Relaxed structures from a DFT study of these cases:
- the reaction O-H* + MoO2Cl2 → O-MoO2Cl* + HCl at a full inhibitor layer of butylphosphonic acid (bound by BuPO3H2 + OH* → PC4H10O3* + H2O; 3.4 per nm²), less one molecule per cell, on amorphous SiO2 with 4.1 OH per nm²
- MoO2Cl2 adsorbed on a full inhibitor layer of butylphosphonic acid (bound by BuPO3H2 + OH* → PC4H10O3* + H2O; 3.4 per nm²), less one molecule per cell, on amorphous SiO2 with 4.1 OH per nm²
- the reaction [C4H9O3P]H* + MoO2Cl2 → [C4H9O3P]MoO2Cl* + HCl at a full inhibitor layer of butylphosphonic acid (bound by BuPO3H2 + OH* → PC4H10O3* + H2O; 3.4 per nm²), less one molecule per cell, on amorphous SiO2 with 4.1 OH per nm²
- the reaction O-H* + MoO2Cl2 → O-MoO2Cl* + HCl at a full inhibitor layer of butylphosphonic acid (bound by BuPO3H2 + OH* → PC4H10O3* + H2O; 3.4 per nm²) on amorphous SiO2 with 4.1 OH per nm²
- the reaction [C4H9O3P]H* + MoO2Cl2 → [C4H9O3P]MoO2Cl* + HCl at a full inhibitor layer of butylphosphonic acid (bound by BuPO3H2 + OH* → PC4H10O3* + H2O; 3.4 per nm²) on amorphous SiO2 with 4.1 OH per nm²
- MoO2Cl2 adsorbed on a full inhibitor layer of butylphosphonic acid (bound by BuPO3H2 + OH* → PC4H10O3* + H2O; 3.4 per nm²) on amorphous SiO2 with 4.1 OH per nm²

They can include metastable forms and reference structures, such as a clean host or a free molecule. Learned potentials proposed many of the starting structures, and made any amorphous part.

A slab (C20Cl2H57MoO72P5Si29), relaxed in r2SCAN+rVV10 with the first 34 atoms held:
186
Lattice="12.0481 0 0 -0.1842 12.0409 0 0 0 30" pbc="T T F"
H 6.495 8.504 6
H 1.397 2.37 6.221
H 5.891 4.253 6.189
H 11.44 11.547 6.236
O 0.269 11.591 6.618
O 0.771 2.226 6.933
O 8.161 3.645 7.092
H 10.633 4.226 7.212
Si 6.606 3.958 7.436
Si 6.571 8.685 7.449
Si 0.771 0.764 7.654
O 7.192 10.182 7.744
H 2.94 4.14 7.884
Si 9.444 3.98 8.027
O 5.941 2.668 8.148
O 7.549 7.546 8.092
O 5.076 8.57 8.086
O 2.237 0.405 8.21
O 6.488 5.182 8.481
O 9.145 0.083 8.704
O 11.695 0.874 8.784
O 9.067 5.368 8.81
O 3.884 10.753 8.875
O 9.703 2.679 8.951
Si 7.654 6.183 8.968
Si 7.948 10.878 9.001
Si 3.326 0.06 9.346
Si 10.2 1.178 9.301
Si 4.285 9.267 9.312
O 8.806 9.659 9.647
O 2.968 8.441 9.835
O 6.863 11.426 10.101
O 5.329 9.28 10.562
O 2.308 11.819 10.685
Si 2.989 4.305 9.335
O 2.981 5.898 9.489
O 4.472 1.165 9.663
Si 5.35 2.525 9.659
O 4.361 3.748 9.984
O 1.778 3.612 10.163
O 7.296 6.482 10.506
Si 2.839 7.034 10.598
O 6.52 2.666 10.79
O 10.328 1.086 10.902
Si 9.195 9.485 11.216
O 1.406 6.819 11.335
O 10.682 10.02 11.45
O 11.728 3.243 11.588
O 4.125 7.046 11.598
Si 1.292 3.321 11.686
O 9.012 7.974 11.742
Si 7.098 11.482 11.712
O 9.048 3.154 11.783
Si 7.676 7.076 11.95
Si 4.981 8.4 11.926
O 7.91 0.874 12.033
Si 10.455 2.323 11.956
Si 7.603 2.446 11.971
Si 2.008 0.319 12.12
O 8.18 10.37 12.101
O 2.005 1.949 12.217
O 0.308 11.881 12.265
O 6.416 7.945 12.531
O 1.67 4.585 12.663
Si 11.477 10.622 12.716
Si 1.143 6.121 12.783
O 5.865 11.309 12.755
O 3.999 9.262 12.886
O 8.042 5.879 12.952
O 0.402 9.4 13.145
O 2.714 11.62 13.259
O 10.743 1.74 13.421
O 11.662 6.14 13.363
O 7.048 2.796 13.478
H 5.707 4.212 13.608
O 1.885 7.162 13.809
O 5.326 5.073 13.857
O 10.49 11.194 13.869
Si 3.34 10.292 13.953
Si 1.114 8.526 14.303
Si 5.896 11.352 14.4
Si 10.277 0.609 14.482
O 9.303 4.159 14.5
Si 8.528 5.551 14.451
O 8.709 0.912 14.685
H 4.212 7.167 14.716
Si 7.418 1.862 14.794
O 6.186 0.823 14.932
Si 11.222 6.594 14.876
O 9.598 6.729 14.94
O 2.259 9.504 14.888
O 7.09 10.394 14.914
O 4.503 10.768 14.951
O -0.104 8.012 15.251
H 9.671 3.91 15.42
P 5.636 5.432 15.372
O 7.221 5.659 15.434
H 5.652 7.796 15.527
C 4.866 7.04 15.583
O 11.092 0.944 15.846
H 8.669 8.005 15.752
O 11.769 5.534 15.97
O 7.514 2.792 16.11
O 7.895 8.414 16.184
P 7.909 9.994 16.226
O 9.257 10.582 16.219
H 0.746 11.152 16.224
O 5.183 4.408 16.333
O 10.203 3.751 16.821
H 3.246 6.433 16.877
C 4.052 7.177 16.876
H 3.568 8.16 16.856
H 11.559 10.312 17.151
C 0.242 11.123 17.195
H 3.096 11.14 17.181
P 11.506 0.576 17.313
H 5.229 2.9 17.261
P 11.167 4.803 17.263
H 5.896 9.833 17.459
P 7.249 2.441 17.644
C 6.857 10.337 17.621
H 2.584 0.637 17.654
O 5.707 2.162 17.711
H 6.676 11.414 17.655
O 0.308 1.726 17.84
H 9.426 6.349 17.801
H 7.421 4.78 17.924
H 11.176 8.018 17.943
H 2.242 4.108 17.966
O 0.349 4.315 18.025
C 2.598 11.662 18.006
H 9.384 0.782 18.127
O 7.992 1.231 18.079
H 5.707 7.743 18.13
O 10.303 0.317 18.219
H 5.293 6.04 18.211
C 4.863 7.044 18.16
C 10.362 6.041 18.28
C 1.28 10.96 18.314
H 1.461 9.89 18.464
C 7.621 3.917 18.565
Cl 3.042 3.351 18.654
C 11.185 7.252 18.727
H 8.693 3.871 18.752
H 7.739 8.797 18.846
H 0.182 6.965 18.883
C 7.526 9.87 18.918
H 4.653 0.131 18.977
H 8.49 10.376 19.023
H 10.066 5.47 19.169
C 3.509 11.718 19.222
H 0.881 11.333 19.262
C 4.015 7.298 19.398
H 3.544 8.284 19.356
H 3.221 6.552 19.492
Mo 0.219 2.828 19.572
H 3.697 10.716 19.618
H 5.77 4.054 19.674
H 11.043 9.919 19.707
O 10.612 2.754 19.846
C 6.844 4.014 19.879
H 9.536 7.952 19.915
H 3.23 0.264 20.019
C 10.617 7.82 20.027
H 5.7 9.641 20.023
H 7.104 6.14 20.062
C 6.672 10.128 20.151
H 6.472 11.201 20.231
H 4.617 7.258 20.308
C 11.25 9.138 20.441
O 0.903 1.583 20.483
H 7.015 3.114 20.479
H 0.287 9.042 20.535
C 7.253 5.245 20.681
H 10.755 7.071 20.814
Cl 0.771 4.615 20.945
H 8.326 5.196 20.898
H 7.523 8.545 21.364
H 10.866 9.482 21.402
C 7.34 9.621 21.421
H 8.302 10.113 21.579
H 5.393 5.405 21.784
C 6.468 5.37 21.978
H 6.72 9.807 22.299
H 6.741 6.273 22.527
H 6.656 4.515 22.63

A slab (C20ClH56MoO72P5Si29), relaxed in r2SCAN+rVV10 with the first 34 atoms held:
184
Lattice="12.0481 0 0 -0.1842 12.0409 0 0 0 30" pbc="T T F"
H 6.495 8.504 6
H 1.397 2.37 6.221
H 5.891 4.253 6.189
H 11.44 11.547 6.236
O 0.269 11.591 6.618
O 0.771 2.226 6.933
O 8.161 3.645 7.092
H 10.633 4.226 7.212
Si 6.606 3.958 7.436
Si 6.571 8.685 7.449
Si 0.771 0.764 7.654
O 7.192 10.182 7.744
H 2.94 4.14 7.884
Si 9.444 3.98 8.027
O 5.941 2.668 8.148
O 7.549 7.546 8.092
O 5.076 8.57 8.086
O 2.237 0.405 8.21
O 6.488 5.182 8.481
O 9.145 0.083 8.704
O 11.695 0.874 8.784
O 9.067 5.368 8.81
O 3.884 10.753 8.875
O 9.703 2.679 8.951
Si 7.654 6.183 8.968
Si 7.948 10.878 9.001
Si 3.326 0.06 9.346
Si 10.2 1.178 9.301
Si 4.285 9.267 9.312
O 8.806 9.659 9.647
O 2.968 8.441 9.835
O 6.863 11.426 10.101
O 5.329 9.28 10.562
O 2.308 11.819 10.685
Si 2.989 4.306 9.334
O 2.988 5.899 9.486
O 4.472 1.165 9.663
Si 5.348 2.525 9.659
O 4.359 3.747 9.984
O 1.776 3.618 10.162
O 7.303 6.476 10.512
Si 2.843 7.033 10.597
O 6.516 2.667 10.791
O 10.319 1.084 10.9
Si 9.203 9.482 11.212
O 1.409 6.82 11.329
O 10.694 10.01 11.437
O 11.72 3.249 11.573
O 4.128 7.045 11.598
Si 1.284 3.325 11.682
O 9.013 7.974 11.746
Si 7.107 11.481 11.713
O 9.039 3.161 11.781
Si 10.446 2.33 11.943
Si 4.982 8.401 11.925
O 7.901 0.88 12.043
Si 7.595 2.454 11.976
Si 7.676 7.075 11.956
Si 2.01 0.321 12.122
O 8.198 10.378 12.098
O 1.996 1.952 12.212
O 0.313 11.876 12.276
O 6.417 7.949 12.531
O 1.654 4.587 12.663
Si 11.474 10.617 12.71
Si 1.141 6.128 12.778
O 5.888 11.286 12.771
O 3.999 9.265 12.881
O 8.027 5.889 12.98
O 0.395 9.396 13.15
O 11.654 6.17 13.344
O 2.729 11.631 13.258
O 10.734 1.742 13.4
O 7.047 2.808 13.484
H 5.704 4.192 13.765
O 1.89 7.164 13.803
O 10.463 11.186 13.845
Si 3.351 10.299 13.95
O 5.301 5.041 14.019
Si 1.122 8.528 14.302
Si 5.916 11.347 14.414
Si 10.278 0.609 14.462
O 9.295 4.197 14.546
Si 8.523 5.593 14.485
O 8.723 0.947 14.701
H 4.312 7.23 14.741
Si 7.416 1.874 14.799
O 6.193 0.824 14.932
Si 11.222 6.611 14.863
O 9.602 6.774 14.939
O 2.264 9.514 14.878
O 7.12 10.418 14.966
O 4.521 10.758 14.951
O -0.088 8.015 15.261
H 9.68 3.919 15.44
P 5.655 5.468 15.507
O 7.241 5.728 15.49
C 4.875 7.08 15.666
H 5.665 7.835 15.703
O 11.168 0.944 15.771
H 8.742 8.105 15.782
O 11.758 5.52 15.924
O 7.476 2.813 16.111
H 0.735 11.025 16.211
O 8.018 8.515 16.292
P 7.956 10.093 16.291
O 9.268 10.762 16.285
O 5.268 4.492 16.54
O 10.318 3.666 16.846
H 3.2 6.388 16.844
H 3.394 8.136 16.788
C 3.943 7.192 16.878
P 11.712 0.686 17.207
P 11.288 4.734 17.23
H 11.464 10.401 17.193
H 3.111 10.817 17.213
C 0.243 11.115 17.185
O 0.718 1.755 17.457
H 5.202 2.786 17.524
H 2.757 0.398 17.576
H 5.959 9.878 17.553
P 7.306 2.454 17.656
C 6.903 10.416 17.69
H 6.688 11.487 17.707
O 5.795 2.068 17.83
O 0.557 4.286 17.854
H 7.482 4.802 17.878
H 9.552 6.192 17.934
O 8.153 1.297 18.045
H 11.287 7.906 17.986
C 2.652 11.432 17.994
H 9.623 1.002 18.079
C 4.657 7.161 18.224
O 10.601 0.74 18.261
C 10.528 5.912 18.346
H 5.195 6.215 18.323
H 5.411 7.956 18.255
C 1.263 10.882 18.308
H 1.333 9.804 18.485
C 7.639 3.96 18.555
O 3.064 2.801 18.734
H 8.701 3.917 18.796
C 11.316 7.149 18.777
H 0.319 6.892 18.941
H 7.86 8.932 18.928
Mo 1.408 2.863 19.033
C 7.618 10 18.98
H 8.57 10.537 19.043
H 4.519 11.888 18.995
H 10.313 5.307 19.236
H 0.898 11.317 19.243
C 3.539 11.471 19.228
H 3.095 8.236 19.276
H 2.983 6.479 19.42
C 3.681 7.319 19.381
H 5.731 4.148 19.553
H 3.681 10.471 19.645
C 6.792 4.118 19.819
H 11.109 9.818 19.78
H 7.031 6.251 19.922
H 9.634 7.818 19.934
H 3.274 0.054 20.003
O 1.039 1.599 20.089
C 10.716 7.705 20.067
H 5.851 9.727 20.174
C 6.801 10.268 20.235
H 4.197 7.365 20.342
H 6.548 11.332 20.279
H 6.921 3.247 20.469
C 11.314 9.03 20.508
C 7.161 5.386 20.583
H 0.349 8.955 20.628
Cl 1.222 4.519 20.662
H 8.225 5.359 20.845
H 10.85 6.955 20.854
H 7.803 8.792 21.471
H 10.896 9.349 21.464
C 7.552 9.857 21.494
H 5.256 5.564 21.601
H 8.487 10.414 21.587
C 6.322 5.562 21.841
H 6.554 6.498 22.351
H 6.961 10.04 22.391
H 6.497 4.746 22.545

A slab (C16Cl2H48MoO70P4Si29), relaxed in r2SCAN+rVV10 with the first 34 atoms held:
170
Lattice="12.0481 0 0 -0.1842 12.0409 0 0 0 30" pbc="T T F"
H 6.495 8.504 6
H 1.397 2.37 6.221
H 5.891 4.253 6.189
H 11.44 11.547 6.236
O 0.269 11.591 6.618
O 0.771 2.226 6.933
O 8.161 3.645 7.092
H 10.633 4.226 7.212
Si 6.606 3.958 7.436
Si 6.571 8.685 7.449
Si 0.771 0.764 7.654
O 7.192 10.182 7.744
H 2.94 4.14 7.884
Si 9.444 3.98 8.027
O 5.941 2.668 8.148
O 7.549 7.546 8.092
O 5.076 8.57 8.086
O 2.237 0.405 8.21
O 6.488 5.182 8.481
O 9.145 0.083 8.704
O 11.695 0.874 8.784
O 9.067 5.368 8.81
O 3.884 10.753 8.875
O 9.703 2.679 8.951
Si 7.654 6.183 8.968
Si 7.948 10.878 9.001
Si 3.326 0.06 9.346
Si 10.2 1.178 9.301
Si 4.285 9.267 9.312
O 8.806 9.659 9.647
O 2.968 8.441 9.835
O 6.863 11.426 10.101
O 5.329 9.28 10.562
O 2.308 11.819 10.685
Si 3.007 4.298 9.333
O 2.993 5.892 9.484
O 4.468 1.166 9.66
Si 5.362 2.516 9.669
O 4.378 3.748 9.985
O 1.795 3.604 10.16
O 7.317 6.449 10.522
Si 2.859 7.031 10.589
O 6.513 2.624 10.825
O 10.321 1.091 10.902
Si 9.211 9.467 11.206
O 1.42 6.827 11.32
O 10.706 9.988 11.449
O 11.705 3.277 11.531
O 4.146 7.033 11.588
Si 1.272 3.315 11.667
O 9.035 7.951 11.721
Si 7.107 11.457 11.715
O 9.015 3.16 11.81
Si 10.436 2.357 11.915
Si 4.982 8.406 11.925
Si 7.578 2.421 12.033
Si 7.676 7.093 11.953
Si 2.005 0.297 12.131
O 7.915 0.847 12.085
O 8.213 10.365 12.083
O 1.946 1.931 12.213
O 0.317 11.821 12.319
O 6.443 8.011 12.482
O 1.637 4.581 12.654
Si 11.448 10.583 12.748
O 5.868 11.231 12.734
Si 1.135 6.127 12.755
O 3.948 9.246 12.847
O 7.967 5.953 13.055
O 0.314 9.341 13.247
O 11.651 6.21 13.312
O 2.732 11.62 13.266
O 10.759 1.8 13.385
O 7.081 2.743 13.552
O 1.921 7.129 13.8
O 10.406 11.199 13.847
Si 3.357 10.281 13.948
Si 1.141 8.488 14.342
Si 10.334 0.66 14.433
H 3.982 6.513 14.367
Si 5.971 11.21 14.387
O 4.926 6.716 14.451
Si 8.385 5.87 14.608
O 8.82 1.007 14.846
Si 7.411 1.803 14.848
Si 11.212 6.598 14.844
O 7.176 10.25 14.826
O 6.266 0.681 14.937
O 8.872 4.379 14.931
O 9.63 6.885 14.934
O 2.271 9.494 14.888
O 4.547 10.684 14.935
O 0.01 7.903 15.357
O 7.129 6.407 15.525
H 7.661 10.489 15.638
O 11.334 0.814 15.7
H 9.294 4.188 15.803
O 11.676 5.349 15.779
P 5.589 6.252 15.816
O 5.177 4.887 16.204
O 7.329 2.638 16.253
H 3.102 7.409 16.453
H 5.427 8.472 16.62
H 4.942 3.547 16.942
C 5.18 7.489 17.032
O 8.239 11.159 17.148
O 10.21 3.931 17.232
P 11.45 4.789 17.248
H 0.332 10.777 17.234
P 11.563 0.833 17.263
H 10.619 10.665 17.287
O 5.085 2.672 17.422
C 3.685 7.394 17.381
O 0.74 1.628 17.558
P 6.6 2.436 17.628
H 0.733 3.006 17.59
O 0.695 4.074 17.647
H 10.18 2.4 17.716
C 11.484 11.16 17.736
H 3.433 9.486 17.807
O 10.258 1.414 17.906
H 3.485 6.426 17.854
H 10.483 6.845 17.94
H 5.811 7.337 17.912
H 7.388 4.596 18.082
O 5.726 10.582 18.145
O 6.804 1.056 18.179
H 0.179 6.794 18.196
C 11.303 6.217 18.309
H 2.106 8.47 18.346
C 3.2 8.529 18.281
Mo 7.247 11.178 18.54
C 7.298 3.687 18.685
H 8.315 3.369 18.932
C 11.547 10.88 19.241
Cl 8.065 9.151 19.382
H 11.451 9.798 19.373
H 1.644 10.967 19.372
H 5.471 4.275 19.667
C 3.793 8.482 19.682
H 4.881 8.573 19.662
H 10.674 11.32 19.734
C 11.073 5.835 19.773
H 1.034 0.405 19.856
C 6.477 3.947 19.948
H 10.105 5.333 19.866
C 0.778 11.357 19.92
H 11.834 5.112 20.085
H 7.313 5.91 20.237
H 3.541 7.542 20.182
H 10.385 7.79 20.348
H 3.413 9.3 20.297
H 6.358 3.016 20.512
Cl 7.968 0.076 20.619
H 0.052 7.524 20.607
C 11.114 7.05 20.692
C 7.136 5.003 20.829
H 8.122 4.64 21.138
C 0.837 10.912 21.374
H 0.815 9.822 21.453
H 5.325 5.737 21.766
H -0.016 11.299 21.936
H 1.747 11.264 21.864
C 6.303 5.343 22.055
C 10.835 6.691 22.144
H 9.837 6.261 22.252
H 11.555 5.958 22.515
H 6.136 4.458 22.673
H 6.793 6.097 22.672
H 10.889 7.571 22.787

A slab (C16Cl2H48MoO70P4Si29), relaxed in r2SCAN+rVV10 with the first 34 atoms held:
170
Lattice="12.0481 0 0 -0.1842 12.0409 0 0 0 30" pbc="T T F"
H 6.495 8.504 6
H 1.397 2.37 6.221
H 5.891 4.253 6.189
H 11.44 11.547 6.236
O 0.269 11.591 6.618
O 0.771 2.226 6.933
O 8.161 3.645 7.092
H 10.633 4.226 7.212
Si 6.606 3.958 7.436
Si 6.571 8.685 7.449
Si 0.771 0.764 7.654
O 7.192 10.182 7.744
H 2.94 4.14 7.884
Si 9.444 3.98 8.027
O 5.941 2.668 8.148
O 7.549 7.546 8.092
O 5.076 8.57 8.086
O 2.237 0.405 8.21
O 6.488 5.182 8.481
O 9.145 0.083 8.704
O 11.695 0.874 8.784
O 9.067 5.368 8.81
O 3.884 10.753 8.875
O 9.703 2.679 8.951
Si 7.654 6.183 8.968
Si 7.948 10.878 9.001
Si 3.326 0.06 9.346
Si 10.2 1.178 9.301
Si 4.285 9.267 9.312
O 8.806 9.659 9.647
O 2.968 8.441 9.835
O 6.863 11.426 10.101
O 5.329 9.28 10.562
O 2.308 11.819 10.685
Si 3.008 4.299 9.336
O 2.998 5.894 9.488
O 4.473 1.165 9.661
Si 5.367 2.516 9.675
O 4.378 3.746 9.986
O 1.793 3.614 10.167
O 7.309 6.454 10.517
Si 2.859 7.032 10.593
O 6.519 2.627 10.833
O 10.327 1.089 10.903
Si 9.206 9.464 11.204
O 1.422 6.829 11.327
O 10.703 9.983 11.419
O 11.711 3.266 11.553
O 4.143 7.036 11.597
Si 1.278 3.32 11.678
O 9.02 7.955 11.733
Si 7.099 11.467 11.709
O 9.031 3.152 11.835
Si 10.447 2.339 11.936
Si 7.661 7.089 11.95
Si 4.972 8.415 11.928
Si 7.587 2.421 12.046
Si 2.009 0.307 12.131
O 7.93 0.846 12.066
O 8.203 10.361 12.098
O 1.963 1.939 12.214
O 0.313 11.842 12.302
O 6.433 8.011 12.486
O 1.634 4.588 12.665
Si 11.464 10.582 12.705
O 5.865 11.254 12.727
Si 1.131 6.131 12.763
O 3.927 9.268 12.82
O 7.941 5.94 13.044
O 0.365 9.354 13.169
O 11.641 6.224 13.304
O 2.726 11.632 13.273
O 10.778 1.769 13.405
O 7.102 2.724 13.57
O 1.911 7.135 13.813
O 10.39 11.156 13.799
Si 3.354 10.289 13.945
Si 1.14 8.516 14.313
Si 10.331 0.608 14.428
H 3.896 6.752 14.425
H 7.957 10.156 14.376
Si 5.966 11.188 14.388
Si 8.338 5.948 14.609
O 4.803 7.046 14.607
O 8.809 0.947 14.794
Si 11.167 6.674 14.807
O 6.263 0.656 14.935
Si 7.417 1.766 14.858
O 9.586 6.982 14.854
O 2.264 9.508 14.884
O 7.123 10.175 14.855
O 4.549 10.664 14.929
O 8.805 4.479 15.038
O -0.039 7.989 15.296
O 7.075 6.559 15.469
O 11.27 0.623 15.739
O 5.243 4.777 15.672
P 5.557 6.225 15.736
O 11.599 5.474 15.816
H 9.197 4.357 15.934
O 7.385 2.566 16.281
H 5.025 3.603 16.626
O 0.757 2.261 16.85
H 3.012 6.871 16.885
P 11.759 1.229 17.109
O 5.065 2.797 17.243
H 5.275 8.084 17.162
C 5.142 7.004 17.285
H 0.616 11.203 17.297
O 10.097 4.312 17.433
P 11.342 5.156 17.355
O 8.399 11.464 17.353
H 0.726 3.519 17.469
P 6.532 2.444 17.6
O 5.777 10.604 17.603
H 10.33 2.759 17.721
C 3.711 6.627 17.697
H 10.452 7.327 17.705
H 3.653 5.543 17.831
O 10.512 1.78 17.872
O 0.576 4.485 17.877
H 5.86 6.678 18.046
H 0.132 7.232 18.031
H 2.155 8.956 18.038
C 0.07 11.83 18.009
H 7.327 4.603 18.079
O 6.588 1.083 18.216
H 2.599 1.322 18.225
C 11.223 6.723 18.196
H 11.205 11.291 18.282
H 2.816 11.662 18.272
H 3.828 9.36 18.418
Mo 7.138 11.162 18.434
C 7.211 3.69 18.674
C 2.954 8.812 18.774
C 2.577 0.439 18.867
H 8.221 3.373 18.949
C 3.247 7.33 18.972
C 1.134 0.096 19.229
Cl 7.853 9.053 19.155
H 2.35 6.819 19.336
H 5.338 4.223 19.608
C 10.925 6.602 19.693
H 4.01 7.202 19.748
H 2.633 9.278 19.708
H 0.69 0.907 19.817
H 4.467 0.904 19.822
H 9.888 6.278 19.827
C 6.352 3.941 19.913
H 10.601 8.718 19.883
H 0.941 11.256 19.878
C 3.438 0.672 20.099
H 11.559 5.831 20.142
H 7.053 5.957 20.212
H 0.165 8.19 20.346
C 11.149 7.93 20.409
H 6.257 3.012 20.486
H 3.055 1.504 20.696
H 3.277 11.829 20.742
Cl 7.205 11.861 20.67
C 6.941 5.035 20.798
H 7.951 4.745 21.105
H 5.079 5.626 21.735
H 9.632 7.683 21.929
C 10.704 7.884 21.863
C 6.082 5.303 22.025
H 11.229 7.099 22.412
H 10.893 8.832 22.368
H 5.977 4.4 22.63
H 6.514 6.083 22.653

A slab (C16Cl2H48MoO70P4Si29), relaxed in r2SCAN+rVV10 with the first 34 atoms held:
170
Lattice="12.0481 0 0 -0.1842 12.0409 0 0 0 30" pbc="T T F"
H 6.495 8.504 6
H 1.397 2.37 6.221
H 5.891 4.253 6.189
H 11.44 11.547 6.236
O 0.269 11.591 6.618
O 0.771 2.226 6.933
O 8.161 3.645 7.092
H 10.633 4.226 7.212
Si 6.606 3.958 7.436
Si 6.571 8.685 7.449
Si 0.771 0.764 7.654
O 7.192 10.182 7.744
H 2.94 4.14 7.884
Si 9.444 3.98 8.027
O 5.941 2.668 8.148
O 7.549 7.546 8.092
O 5.076 8.57 8.086
O 2.237 0.405 8.21
O 6.488 5.182 8.481
O 9.145 0.083 8.704
O 11.695 0.874 8.784
O 9.067 5.368 8.81
O 3.884 10.753 8.875
O 9.703 2.679 8.951
Si 7.654 6.183 8.968
Si 7.948 10.878 9.001
Si 3.326 0.06 9.346
Si 10.2 1.178 9.301
Si 4.285 9.267 9.312
O 8.806 9.659 9.647
O 2.968 8.441 9.835
O 6.863 11.426 10.101
O 5.329 9.28 10.562
O 2.308 11.819 10.685
Si 3.004 4.298 9.335
O 2.991 5.892 9.49
O 4.469 1.166 9.66
Si 5.362 2.516 9.67
O 4.375 3.746 9.986
O 1.79 3.603 10.161
O 7.313 6.452 10.519
Si 2.859 7.033 10.594
O 6.514 2.625 10.826
O 10.319 1.087 10.904
Si 9.214 9.468 11.205
O 1.42 6.831 11.327
O 10.71 9.989 11.445
O 11.705 3.266 11.547
O 4.145 7.035 11.594
Si 1.272 3.312 11.67
O 9.037 7.952 11.719
Si 7.108 11.456 11.713
O 9.017 3.156 11.816
Si 10.433 2.346 11.925
Si 7.674 7.099 11.946
Si 4.979 8.413 11.926
Si 7.576 2.422 12.039
Si 2.005 0.297 12.133
O 7.909 0.847 12.092
O 8.216 10.367 12.081
O 1.952 1.931 12.215
O 0.316 11.826 12.322
O 6.443 8.018 12.478
O 1.636 4.581 12.654
Si 11.445 10.586 12.747
O 5.866 11.217 12.725
Si 1.136 6.127 12.759
O 3.932 9.258 12.828
O 7.958 5.955 13.046
O 0.314 9.345 13.247
O 11.65 6.213 13.313
O 2.729 11.622 13.273
O 10.742 1.791 13.401
O 7.084 2.751 13.557
O 1.919 7.128 13.81
O 10.393 11.194 13.84
Si 3.354 10.279 13.949
Si 1.137 8.492 14.344
Si 10.306 0.646 14.443
H 3.927 6.743 14.38
Si 5.964 11.211 14.376
O 4.853 7.003 14.518
Si 8.352 5.921 14.608
Si 11.195 6.612 14.836
O 7.19 10.28 14.821
O 6.23 0.688 14.911
O 8.794 1.004 14.858
Si 7.384 1.802 14.852
O 9.616 6.92 14.908
O 2.272 9.49 14.892
O 4.549 10.67 14.934
O 8.787 4.433 15
O 0.004 7.908 15.356
O 7.094 6.53 15.48
O 11.286 0.765 15.733
H 7.576 10.485 15.696
O 11.629 5.363 15.787
P 5.559 6.329 15.766
H 9.208 4.267 15.877
O 5.15 4.915 15.923
O 7.279 2.618 16.268
H 3.09 7.373 16.654
H 4.914 3.687 16.766
H 5.428 8.4 16.892
C 5.189 7.367 17.166
O 7.953 11.161 17.24
P 11.407 0.881 17.306
O 4.979 2.83 17.309
O 10.127 4.05 17.299
P 11.392 4.869 17.277
H 0.004 10.734 17.368
C 3.707 7.228 17.549
O 0.572 1.677 17.644
P 6.455 2.481 17.596
H 10.302 10.797 17.589
H 10.049 2.506 17.676
H 0.619 3.07 17.658
O 0.619 4.131 17.7
O 10.068 1.509 17.824
H 3.517 6.206 17.895
H 10.455 6.949 17.921
C 11.248 11.247 17.908
H 5.846 7.089 17.996
H 7.312 4.601 18.093
H 0.16 6.913 18.106
O 6.504 1.087 18.158
H 3.411 9.247 18.228
C 11.292 6.339 18.284
O 5.539 10.601 18.491
C 3.269 8.233 18.612
C 7.185 3.686 18.684
Mo 7.058 11.294 18.69
H 2.192 8.107 18.776
H 8.191 3.336 18.937
H 1.467 10.565 19.343
C 11.443 11.12 19.425
H 1.391 0.239 19.579
H 5.351 4.262 19.673
Cl 8.022 9.41 19.687
H 11.087 10.131 19.725
C 11.125 6.025 19.772
H 5.068 8.293 19.836
C 6.366 3.957 19.947
H 10.18 5.495 19.927
C 4.003 8.073 19.936
C 0.842 11.293 19.874
H 10.795 11.835 19.945
H 11.923 5.347 20.093
H 7.098 5.964 20.223
H 3.899 7.053 20.317
H 10.371 7.974 20.267
H 6.273 3.032 20.526
H 0.057 7.804 20.471
Cl 7.887 0.439 20.611
C 11.148 7.29 20.622
H 3.605 8.755 20.69
C 7.014 5.038 20.807
H 8.039 4.733 21.049
C 0.995 11.102 21.377
H 0.661 10.107 21.684
H 2.035 11.217 21.689
H 5.213 5.601 21.876
H 0.398 11.832 21.928
C 6.242 5.304 22.091
C 10.94 7.004 22.102
H 9.975 6.52 22.272
H 11.717 6.34 22.489
H 6.206 4.409 22.716
H 6.703 6.103 22.674
H 10.958 7.922 22.69
